Relaxed point defects in CuGaSe2 (I-42d)

Each is one defect in a periodic cell, named by the atoms that it adds and removes. Nearby atoms may have rearranged, and its site needn't be the most stable one. Unless it was free, the lattice is the bulk crystal's, which may come from another functional.

One Cu vacancy (Cu15Ga16Se32), relaxed in r2SCAN:
63
Lattice="-11.2178 0 0 0 -11.2178 0 16.8268 16.8268 11.0957" pbc="T T T"
Ga -8.441 -8.436 0.037
Cu -5.609 -5.609 0
Cu 0 -5.609 0.004
Ga -2.777 -2.782 0.037
Se -1.351 -1.338 1.318
Se 1.351 1.338 1.318
Se -6.992 -7.008 1.386
Se -1.379 -7.025 1.387
Se -4.226 -4.21 1.386
Se 1.379 -4.193 1.387
Se -6.992 -1.406 1.385
Se -4.226 1.406 1.385
Cu -0.043 -2.758 2.731
Ga -2.789 -0.042 2.738
Ga 2.789 0.042 2.738
Cu 0.043 2.758 2.731
Ga -2.797 -5.611 2.769
Ga 2.797 -5.607 2.769
Cu -5.613 -2.807 2.772
Cu -5.605 2.807 2.772
Se 1.406 -1.417 4.141
Se -1.406 1.417 4.141
Se -1.396 -4.176 4.153
Se 4.204 -4.189 4.166
Se -4.209 -1.428 4.161
Se 4.209 1.428 4.161
Se -4.204 4.189 4.166
Se 1.396 4.176 4.153
Cu 2.795 -2.798 5.543
Ga 0 0 5.529
Ga 5.609 0 5.548
Cu -2.795 2.798 5.543
Ga 0 5.609 5.548
Cu 2.811 2.814 5.553
Ga 5.609 5.609 5.566
Cu 8.407 8.404 5.553
Se 1.42 1.405 6.93
Se 7.037 1.4 6.935
Se 9.784 4.213 6.942
Se 1.433 7.005 6.942
Se 4.181 9.818 6.935
Se 9.798 9.813 6.93
Se 4.192 4.203 6.954
Se 7.026 7.015 6.954
Ga 11.22 2.812 8.327
Ga 11.216 8.406 8.327
Cu 2.802 11.222 8.324
Cu 8.416 11.214 8.324
Ga 5.651 2.82 8.358
Cu 8.367 5.566 8.365
Cu 2.85 5.652 8.365
Ga 5.567 8.398 8.358
Se 12.633 4.23 9.708
Se 9.802 6.988 9.708
Se 7.015 9.835 9.71
Se 12.617 9.835 9.71
Se 4.203 12.601 9.71
Se 9.819 12.6 9.71
Se 6.947 4.258 9.778
Se 4.271 6.96 9.778
Cu 11.218 5.609 11.092
Ga 14.045 8.386 11.058
Ga 8.391 14.05 11.058
